Relaxed structures: Pna21 CdP2(100) on R-3c Al2O3(11-23)

3 cells of CdP2(100) on 2 of Al2O3(11-23), with [001] along [01-1-1]; the film is strained by +0.6% and −3.9% in the plane and +1.7% along its normal. The learned potential PET-MAD placed the film on the substrate, for up to three pairs of terminations. DFT then relaxed up to 6 Å on each side of the interface, with the rest of the substrate held and the rest of the film rigid, and the same atoms of each slab alone.

The strained slab of Pna21 CdP2(100) alone (24 Cd and 48 P atoms), relaxed in r2SCAN+rVV10:
72
Lattice="5.1145 0 0 -0.7048 15.8492 0 0 0 32" pbc="T T F"
P 4.845 0.885 7.058
P 4.61 6.168 7.058
P 4.375 11.451 7.058
Cd 3.097 2.701 7.27
Cd 2.862 7.984 7.27
Cd 2.628 13.267 7.27
P 3.512 4.873 8.399
P 3.277 10.156 8.399
P 3.042 15.439 8.399
P 1.035 1.933 8.498
P 0.8 7.217 8.498
P 0.565 12.5 8.498
P 2.139 0.457 9.637
P 1.904 5.74 9.637
P 1.669 11.023 9.637
Cd 0.175 3.882 9.987
Cd -0.06 9.165 9.987
Cd -0.294 14.448 9.987
Cd 2.854 1.217 11.935
Cd 2.619 6.5 11.935
Cd 2.384 11.783 11.935
P 4.577 3.093 12.284
P 4.342 8.376 12.284
P 4.107 13.659 12.284
P 3.524 4.59 13.427
P 3.289 9.874 13.427
P 3.054 15.157 13.427
P 1.024 2.147 13.507
P 0.789 7.43 13.507
P 0.554 12.713 13.507
P 2.007 3.651 14.688
P 1.772 8.934 14.688
P 1.537 14.217 14.688
Cd 0.41 0.186 15.066
Cd 0.175 5.47 15.066
Cd -0.06 10.753 15.066
Cd 2.848 2.818 16.936
Cd 2.613 8.101 16.936
Cd 2.378 13.384 16.936
P 4.684 1.005 17.315
P 4.449 6.288 17.315
P 4.214 11.571 17.315
P 3.461 4.783 18.49
P 3.226 10.066 18.49
P 2.991 15.349 18.49
P 1.082 1.943 18.578
P 0.847 7.226 18.578
P 0.612 12.509 18.578
P 2.141 0.446 19.717
P 1.906 5.729 19.717
P 1.671 11.012 19.717
Cd 0.178 3.852 20.062
Cd -0.057 9.136 20.062
Cd -0.292 14.419 20.062
Cd 2.854 1.248 21.993
Cd 2.62 6.531 21.993
Cd 2.385 11.814 21.993
P 4.576 3.095 22.352
P 4.341 8.378 22.352
P 4.106 13.661 22.352
P 3.477 4.589 23.472
P 3.242 9.872 23.472
P 3.007 15.155 23.472
P 1.082 2.254 23.585
P 0.847 7.537 23.585
P 0.612 12.82 23.585
Cd 0.651 0.076 24.701
Cd 0.416 5.359 24.701
Cd 0.181 10.642 24.701
P 2.179 3.553 24.92
P 1.944 8.836 24.92
P 1.709 14.119 24.92
